Relaxed structures from a DFT study of these cases:
- solid Ta(C5H15N2Si)2(C6F5N)Cl (C5H15N2Si has SMILES CN(C)[N-][Si](C)(C)C, C6F5N has SMILES [N-2]c1c(F)c(F)c(F)c(F)c1F); molecular crystal, 4 formula units per primitive cell
- gaseous Ta(C5H15N2Si)2(C6F5N)Cl (C5H15N2Si has SMILES CN(C)[N-][Si](C)(C)C, C6F5N has SMILES [N-2]c1c(F)c(F)c(F)c(F)c1F); 4 formula units per primitive cell

They can include metastable forms, forms that only their symmetry keeps from distorting, and reference structures, such as a clean host or a free molecule. Many lattices were held, and may come from another functional.

The crystal (Ta(C5H15N2Si)2(C6F5N)Cl), relaxed in rev-vdW-DF2 with the lattice free:
{"group": "P2_1/c", "cell": {"a": 15.773, "b": 7.838, "c": 20.752, "beta": 93.94}, "sites": [["C", "4e", 0.0047, 0.1697, 0.6428], ["C", "4e", 0.0699, 0.5922, 0.3115], ["C", "4e", 0.0819, 0.6791, 0.026], ["C", "4e", 0.1009, 0.0464, 0.9697], ["C", "4e", 0.1652, 0.6316, 0.6852], ["C", "4e", 0.2576, 0.6725, 0.5032], ["C", "4e", 0.2972, 0.0224, 0.2138], ["C", "4e", 0.3113, 0.5248, 0.1803], ["C", "4e", 0.3289, 0.0436, 0.8277], ["C", "4e", 0.3291, 0.164, 0.4952], ["C", "4e", 0.3464, 0.0962, 0.4342], ["C", "4e", 0.3897, 0.2488, 0.0343], ["C", "4e", 0.4305, 0.1218, 0.4166], ["C", "4e", 0.4471, 0.7101, 0.267], ["C", "4e", 0.4716, 0.2256, 0.0145], ["C", "4e", 0.4913, 0.2101, 0.4547], ["Cl", "4e", 0.1156, 0.1718, 0.3133], ["F", "4e", 0.2496, 0.1477, 0.516], ["F", "4e", 0.3694, 0.1823, 0.0916], ["F", "4e", 0.4306, 0.7372, 0.0667], ["F", "4e", 0.4522, 0.0638, 0.3582], ["F", "4e", 0.4697, 0.6384, 0.4477], ["H", "4e", 0.0037, 0.5426, 0.8788], ["H", "4e", 0.0161, 0.6585, 0.0063], ["H", "4e", 0.0292, 0.6034, 0.2664], ["H", "4e", 0.0337, 0.0541, 0.9522], ["H", "4e", 0.0357, 0.245, 0.1089], ["H", "4e", 0.0406, 0.5001, 0.3435], ["H", "4e", 0.0458, 0.1606, 0.6878], ["H", "4e", 0.0789, 0.7305, 0.0752], ["H", "4e", 0.107, 0.1031, 0.0186], ["H", "4e", 0.114, 0.554, 0.0296], ["H", "4e", 0.1162, 0.7121, 0.7049], ["H", "4e", 0.1332, 0.5462, 0.301], ["H", "4e", 0.1358, 0.5129, 0.6661], ["H", "4e", 0.1378, 0.1271, 0.9383], ["H", "4e", 0.1944, 0.7004, 0.646], ["H", "4e", 0.2467, 0.03, 0.6754], ["H", "4e", 0.2648, 0.6123, 0.5514], ["H", "4e", 0.2661, 0.1052, 0.827], ["H", "4e", 0.2682, 0.1418, 0.1951], ["H", "4e", 0.2849, 0.6986, 0.0071], ["H", "4e", 0.2957, 0.5975, 0.4708], ["H", "4e", 0.317, 0.6183, 0.1412], ["H", "4e", 0.3294, 0.5411, 0.6747], ["H", "4e", 0.3434, 0.5131, 0.3758], ["H", "4e", 0.3435, 0.0513, 0.2543], ["H", "4e", 0.3569, 0.0783, 0.6722], ["H", "4e", 0.3765, 0.1442, 0.8211], ["H", "4e", 0.4573, 0.7006, 0.7273], ["H", "4e", 0.4618, 0.7237, 0.8132], ["H", "4e", 0.4928, 0.6045, 0.2635], ["N", "4e", 0.0782, 0.7384, 0.8418], ["N", "4e", 0.142, 0.731, 0.8954], ["N", "4e", 0.2298, 0.5876, 0.7371], ["N", "4e", 0.258, 0.7274, 0.7781], ["N", "4e", 0.2872, 0.0196, 0.3942], ["Si", "4e", 0.1433, 0.6773, 0.4733], ["Si", "4e", 0.3363, 0.62, 0.2626], ["Ta", "4e", 0.2023, 0.5735, 0.8405]]}

A free molecule (16 C, 1 Cl, 5 F, 30 H, 5 N, 2 Si and 1 Ta atoms), relaxed in rev-vdW-DF2:
60
pbc="F F F"
H -0.598 0.073 -3.924
H 0.565 -1.204 -4.373
H 1.105 0.507 -4.335
H 2.905 -0.116 -2.697
H 2.343 -1.812 -2.795
H 2.405 -0.994 -1.204
H 0.791 -3.236 -1.655
H -0.737 -4.169 -1.608
H 0.557 -4.502 -0.401
H -2.357 -3.694 0.225
H -1.905 -2.487 1.47
H -1.068 -4.081 1.416
H -0.204 2.844 0.443
H 0.816 4.214 -0.062
H 1.568 2.739 0.601
H -0.258 2.857 -3.952
H -0.159 4.331 -2.962
H -1.377 3.087 -2.584
H 3.365 2.141 -1.764
H 2.854 3.694 -2.459
H 2.746 2.22 -3.437
H 2.716 0.122 1.018
H 2.875 -0.082 2.781
H 1.384 0.611 2.093
H -0.334 -1.556 3.593
H 1.196 -2.158 4.278
H 0.102 -3.277 3.441
H 2.287 -4.18 1.474
H 3.45 -3.191 2.377
H 3.293 -2.988 0.615
F -4.848 3.6 3.851
F -4.181 4.522 1.348
F -4.007 1.106 4.647
F -2.703 2.988 -0.335
F -2.518 -0.44 2.981
Cl -2.437 -1.292 -2.295
N -1.794 0.45 0.44
C -4.108 2.834 3.018
C -3.765 3.298 1.748
C -3.678 1.569 3.418
C -3.002 2.505 0.898
C -2.913 0.792 2.558
C -2.535 1.22 1.264
N 0.446 0.694 -1.591
N 0.372 -1.737 0.427
C 0.45 -0.242 -3.852
C 2.202 -0.854 -2.273
C 0.058 -3.716 -0.997
C -1.526 -3.277 0.811
C 0.75 3.114 -0.033
C -0.342 3.245 -2.925
C 2.618 2.618 -2.418
C 2.17 -0.145 1.937
C 0.502 -2.252 3.426
C 2.729 -3.173 1.543
N 0.805 -0.425 -2.438
N -0.541 -2.699 -0.122
Si 0.866 2.407 -1.761
Si 1.415 -1.857 1.831
Ta -0.809 -0.565 -0.72

A free molecule (16 C, 1 Cl, 5 F, 30 H, 5 N, 2 Si and 1 Ta atoms), relaxed in rev-vdW-DF2:
60
pbc="F F F"
H 0.819 3.842 -0.55
H 1.923 4.052 0.837
H 0.168 4.359 1.051
H 0.756 1.02 2.545
H 0.119 2.668 2.902
H 1.875 2.413 2.664
H 4.343 -0.472 1.341
H 3.321 1.006 1.365
H 4.484 0.751 0.027
H 3.879 -2.202 -0.365
H 3.951 -0.985 -1.687
H 2.47 -1.971 -1.463
H -2.807 0.169 -0.847
H -4.189 0.903 0.003
H -2.999 -0.07 0.907
H -1.912 4.446 -0.688
H -3.541 3.766 -0.904
H -2.185 3.151 -1.882
H -2.337 2.144 2.915
H -3.603 3.135 2.156
H -1.974 3.802 2.362
H 3.313 -2.079 3.074
H 1.965 -2.779 3.99
H 2.077 -1.014 3.786
H -1.199 -1.998 1.128
H -0.846 -0.951 2.524
H -0.968 -2.715 2.744
H 1.026 -3.891 -0.046
H 1.176 -4.587 1.586
H 2.618 -3.973 0.754
F -3.512 -3.148 -5.36
F -3.793 -0.434 -5.041
F -1.577 -4.49 -3.943
F -2.167 0.928 -3.342
F 0.06 -3.145 -2.237
Cl 2.142 1.943 -2.149
N -0.191 -0.392 -1.861
C -2.702 -2.476 -4.51
C -2.841 -1.098 -4.344
C -1.718 -3.152 -3.79
C -2.005 -0.413 -3.47
C -0.892 -2.453 -2.919
C -0.998 -1.058 -2.714
N -0.427 1.693 0.316
N 1.547 -0.757 0.652
C 0.916 3.728 0.536
C 0.873 2.091 2.339
C 3.788 0.254 0.719
C 3.295 -1.465 -0.946
C -3.118 0.656 0.088
C -2.468 3.515 -0.883
C -2.53 2.882 2.121
C 2.235 -1.98 3.281
C -0.618 -1.925 2.062
C 1.544 -3.79 0.919
N 0.751 2.311 0.891
N 2.744 -0.42 -0.064
Si -2.121 2.204 0.413
Si 1.212 -2.116 1.706
Ta 0.846 0.57 -0.701
